Relaxed surfaces of Sc2Cr3O12 (P-3)

Miller indices refer to the conventional cell with roughly a = 5.2 Å, c = 14.4 Å. A slab's termination, or an adsorbate's site, needn't be the most stable one. Unless it was free, the lattice is the bulk crystal's, which may come from another functional.

A (0001) slab (12 Cr, 48 O and 8 Sc atoms, net moment 4.6 μB), relaxed in r2SCAN with the first 48 atoms held:
68
Lattice="5.1989 0 0 -2.5995 4.5024 0 0 0 42.7084" pbc="T T F"
O 3.107 0.025 11.799
O 1.068 1.8 11.799
O 3.624 2.678 11.799
O 0.492 1.488 13.071
O -1.556 3.332 13.071
O 1.065 4.184 13.071
Sc 2.599 1.501 13.3
Sc 0 3.002 14.748
O 1.535 0.318 14.977
O 4.156 1.17 14.977
O 2.108 3.014 14.977
O -1.025 1.824 16.249
O 1.532 2.703 16.249
O -0.507 4.478 16.249
Sc 0 0 16.521
O 0.798 1.394 18.46
O -1.792 3.115 18.46
O 0.994 4.497 18.46
Cr 1.801 0 19.393
Cr -0.9 1.56 19.393
Cr 1.699 2.943 19.393
O 2.599 1.501 20.197
O 0 3.002 20.204
O 0 0 20.598
O 0 0 22.11
O 2.599 1.501 22.504
O 0 3.002 22.511
Cr 3.398 0 23.316
Cr 0.901 1.559 23.316
Cr -1.699 2.943 23.316
O 1.606 0.006 24.249
O 4.391 1.388 24.249
O 1.802 3.109 24.249
Sc 0 0 26.188
O 3.107 0.025 26.46
O 1.068 1.8 26.46
O 3.624 2.678 26.46
O 0.492 1.488 27.731
O -1.556 3.332 27.731
O 1.065 4.184 27.731
Sc 2.599 1.501 27.96
Sc 0 3.002 29.409
O 1.535 0.318 29.637
O 4.156 1.17 29.637
O 2.108 3.014 29.637
O -1.025 1.824 30.909
O 1.532 2.703 30.909
O -0.507 4.478 30.909
O 0 0 7.672
O 2.599 1.501 7.852
O 0 3.002 7.857
Cr 3.504 0 8.609
Cr 0.848 1.468 8.609
Cr -1.752 3.034 8.609
O 1.589 0.007 9.637
O 4.398 1.372 9.637
O 1.812 3.123 9.637
Sc 0 0 11.391
Sc 0 0 31.318
O 0.788 1.379 33.071
O -1.799 3.13 33.071
O 1.011 4.495 33.071
Cr 1.695 0 34.099
Cr -0.848 1.468 34.099
Cr 1.752 3.034 34.099
O 2.599 1.501 34.851
O 0 3.002 34.856
O 0 0 35.037

A (0001) slab (12 Cr, 48 O and 8 Sc atoms, net moment 3 μB), relaxed in r2SCAN:
68
Lattice="5.1989 0 0 -2.5995 4.5024 0 0 0 42.7726" pbc="T T F"
O 1.525 0.273 7.607
O 4.2 1.184 7.607
O 2.074 3.046 7.607
Sc 0 3.002 7.701
O 2.024 0.011 8.925
O 4.177 1.747 8.925
O 1.597 2.744 8.925
Sc 0 0 9.328
O 0.789 1.391 11.124
O -1.79 3.124 11.124
O 1.001 4.49 11.124
Cr -0.898 1.564 12.079
Cr 1.694 2.942 12.079
Cr -0.796 4.499 12.079
O 2.599 1.501 12.869
O 0 3.002 12.904
O 0 0 13.279
O 0 0 14.795
O 2.599 1.501 15.181
O 0 3.002 15.216
Cr 3.393 0.004 16.008
Cr 0.906 1.562 16.008
Cr 3.499 2.937 16.008
O 1.6 0.009 16.948
O 4.391 1.381 16.948
O 1.807 3.112 16.948
Sc 0 0 18.829
O 3.09 0.021 19.136
O 1.073 1.816 19.136
O 3.636 2.665 19.136
O 0.509 1.486 20.383
O -1.567 3.318 20.383
O 1.058 4.2 20.383
Sc 2.599 1.501 20.791
Sc 0 3.002 22.235
O 1.53 0.327 22.315
O 4.151 1.162 22.315
O 2.117 3.014 22.315
O -1.014 1.807 23.618
O 1.542 2.721 23.618
O -0.528 4.477 23.618
Sc 0 0 23.864
O 0.797 1.397 25.835
O -1.788 3.114 25.835
O 0.991 4.494 25.835
Cr -0.9 1.564 26.761
Cr 1.696 2.941 26.761
Cr -0.795 4.5 26.761
O 2.599 1.501 27.559
O 0 3.002 27.581
O 0 0 27.982
O 0 0 29.498
O 2.599 1.501 29.87
O 0 3.002 29.892
Cr 3.396 0.002 30.689
Cr 0.903 1.56 30.689
Cr 3.499 2.94 30.689
O 1.596 0.011 31.652
O 4.392 1.377 31.652
O 1.811 3.115 31.652
Sc 0 0 33.399
O 0.996 1.746 33.863
O -1.585 2.767 33.863
O 0.589 4.492 33.863
Sc 2.599 1.501 35.084
O 0.524 1.461 35.184
O -1.596 3.318 35.184
O 1.072 4.226 35.184
